Relaxed point defects in HfTa5Mo6 (Immm)

Each is one defect in a periodic cell, named by the atoms that it adds and removes. Nearby atoms may have rearranged, and its site needn't be the most stable one. Unless it was free, the lattice is the bulk crystal's, which may come from another functional.

Ge in place of one Hf atom (GeHf4Mo30Ta25), relaxed in PBEsol:
60
Lattice="6.8042 3.2083 -6.8053 6.8042 3.2083 6.8053 -4.5361 -12.8331 0" pbc="T T T"
Mo 2.271 -8.028 -4.544
Ta 4.545 -6.419 -4.53
Mo 2.271 -4.844 -4.513
Ta 4.536 -3.208 -4.526
Mo 6.802 -1.573 -4.513
Ta 4.527 0.003 -4.53
Mo 6.801 1.612 -4.544
Mo 0.013 -8.031 -2.301
Mo 4.539 -8.036 -2.293
Ta 2.273 -6.401 -2.258
Ta 6.827 -6.424 -2.254
Mo 4.549 -4.8 -2.279
Ta 2.259 -3.193 -2.266
Ta 6.813 -3.224 -2.266
Mo 4.524 -1.617 -2.279
Ta 2.246 0.007 -2.254
Ta 6.799 -0.016 -2.258
Mo 4.533 1.62 -2.293
Mo 9.059 1.614 -2.301
Ta 6.804 3.208 -2.28
Mo -2.296 -11.213 0
Ta 0.014 -9.612 0
Mo -2.262 -8.059 0
Mo 2.272 -8.039 0
Hf -0.004 -6.396 0
Hf 4.553 -6.422 0
Mo 2.266 -4.76 0
Mo 6.846 -4.814 0
Ta -0.011 -3.173 0
Ta 4.536 -3.208 0
Ta 9.083 -3.243 0
Mo 6.807 -1.657 0
Mo 2.226 -1.603 0
Ge 0 0 0
Hf 4.519 0.005 0
Hf 9.076 -0.02 0
Mo 6.8 1.623 0
Mo 11.334 1.643 0
Ta 9.058 3.196 0
Mo 11.368 4.797 0
Mo 0.013 -8.031 2.301
Mo 4.539 -8.036 2.293
Ta 2.273 -6.401 2.258
Ta 6.827 -6.424 2.254
Mo 4.549 -4.8 2.279
Ta 2.259 -3.193 2.266
Ta 6.813 -3.224 2.266
Mo 4.524 -1.617 2.279
Ta 2.246 0.007 2.254
Ta 6.799 -0.016 2.258
Mo 4.533 1.62 2.293
Mo 9.059 1.614 2.301
Ta 6.804 3.208 2.28
Mo 2.271 -8.028 4.544
Ta 4.545 -6.419 4.53
Mo 2.271 -4.844 4.513
Ta 4.536 -3.208 4.526
Mo 6.802 -1.573 4.513
Ta 4.527 0.003 4.53
Mo 6.801 1.612 4.544

Ge in place of one Ta atom (GeHf5Mo30Ta24), relaxed in PBEsol:
60
Lattice="6.8042 3.2083 -6.8053 6.8042 3.2083 6.8053 -4.5361 -12.8331 0" pbc="T T T"
Mo 2.291 -8.016 -4.504
Ta 4.551 -6.441 -4.535
Mo 2.278 -4.844 -4.511
Ta 4.545 -3.228 -4.532
Mo 6.802 -1.581 -4.512
Ta 4.527 -0.015 -4.533
Mo 6.814 1.587 -4.503
Mo 0.014 -8.033 -2.302
Mo 4.544 -8.044 -2.305
Ta 2.283 -6.429 -2.271
Ta 6.816 -6.413 -2.261
Mo 4.544 -4.814 -2.29
Ta 2.271 -3.224 -2.286
Ta 6.808 -3.206 -2.264
Mo 4.533 -1.619 -2.282
Ta 2.272 0.002 -2.264
Ta 6.801 0.001 -2.262
Mo 4.542 1.615 -2.286
Mo 9.073 1.633 -2.305
Ta 6.822 3.203 -2.278
Mo -2.262 -11.188 0.003
Ta 0.011 -9.62 -0.005
Mo -2.263 -8.056 0
Mo 2.284 -8.044 -0.007
Hf 0.004 -6.414 -0.005
Hf 4.546 -6.401 0.02
Mo 2.271 -4.773 0
Mo 6.822 -4.785 0.015
Ta -0.002 -3.207 -0.005
Ta 4.532 -3.196 0.003
Ta 9.085 -3.216 0.003
Mo 2.27 -1.64 0.003
Mo 6.795 -1.627 0.014
Hf 0.035 -0.004 0.028
Hf 4.511 0.009 0.027
Hf 9.07 -0.012 0.02
Mo 6.804 1.636 0.001
Mo 11.333 1.632 -0.007
Ta 9.076 3.211 -0.009
Mo 11.349 4.785 0.002
Ge 2.271 0.002 2.219
Ta 2.285 -9.606 2.272
Mo 0.011 -8.039 2.293
Mo 4.544 -8.027 2.293
Ta 2.267 -6.392 2.273
Ta 6.825 -6.422 2.275
Mo 4.534 -4.776 2.295
Ta 2.262 -3.178 2.27
Ta 6.808 -3.206 2.271
Mo 4.522 -1.604 2.302
Ta 6.792 0.009 2.276
Mo 4.535 1.626 2.301
Mo 9.072 1.614 2.293
Mo 2.28 -8.001 4.524
Ta 4.541 -6.397 4.519
Mo 2.269 -4.806 4.515
Ta 4.529 -3.191 4.534
Mo 6.799 -1.588 4.503
Ta 4.528 0.01 4.528
Mo 6.807 1.597 4.519

Ge in place of one Mo atom (GeHf5Mo29Ta25), relaxed in PBEsol:
60
Lattice="6.8042 3.2083 -6.8053 6.8042 3.2083 6.8053 -4.5361 -12.8331 0" pbc="T T T"
Mo 2.27 -8.005 -4.51
Ta 4.542 -6.415 -4.533
Mo 2.276 -4.815 -4.526
Ta 4.549 -3.207 -4.537
Mo 6.819 -1.599 -4.514
Ta 4.536 0.003 -4.538
Mo 6.806 1.584 -4.525
Mo 0.019 -8.038 -2.279
Mo 4.521 -8.031 -2.276
Ta 2.274 -6.403 -2.292
Ta 6.802 -6.41 -2.268
Mo 4.545 -4.799 -2.294
Ta 2.277 -3.214 -2.27
Ta 6.812 -3.199 -2.271
Mo 4.543 -1.614 -2.292
Ta 2.268 -0.001 -2.278
Ta 6.807 0.013 -2.27
Mo 4.531 1.623 -2.299
Mo 9.072 1.629 -2.291
Ta 6.803 3.196 -2.297
Mo -2.273 -11.211 0.002
Ta -0.03 -9.643 0.002
Ge 2.273 -8.081 0.001
Mo -2.251 -8.046 0.001
Hf 0 -6.412 0.001
Hf 4.543 -6.407 0.001
Mo 2.278 -4.8 0.001
Mo 6.816 -4.767 0.002
Ta 0.009 -3.216 0.002
Ta 4.544 -3.209 0.001
Ta 9.076 -3.199 0.001
Mo 2.278 -1.648 0.001
Mo 6.802 -1.607 0.002
Hf 0.005 0 0.002
Hf 4.539 0.014 0.002
Hf 9.072 0.015 0.002
Mo 11.348 1.633 0.002
Mo 6.803 1.688 0.001
Ta 9.108 3.195 0.001
Mo 11.334 4.791 0.002
Mo 0.019 -8.038 2.282
Mo 4.521 -8.031 2.279
Ta 2.274 -6.403 2.295
Ta 6.802 -6.41 2.272
Mo 4.545 -4.8 2.296
Ta 2.277 -3.214 2.273
Ta 6.812 -3.199 2.274
Mo 4.543 -1.614 2.295
Ta 2.268 -0.001 2.281
Ta 6.807 0.013 2.273
Mo 4.531 1.623 2.302
Mo 9.072 1.629 2.294
Ta 6.803 3.196 2.3
Mo 2.27 -8.005 4.513
Ta 4.542 -6.415 4.536
Mo 2.276 -4.815 4.529
Ta 4.549 -3.207 4.54
Mo 6.818 -1.599 4.517
Ta 4.536 0.003 4.541
Mo 6.806 1.584 4.529
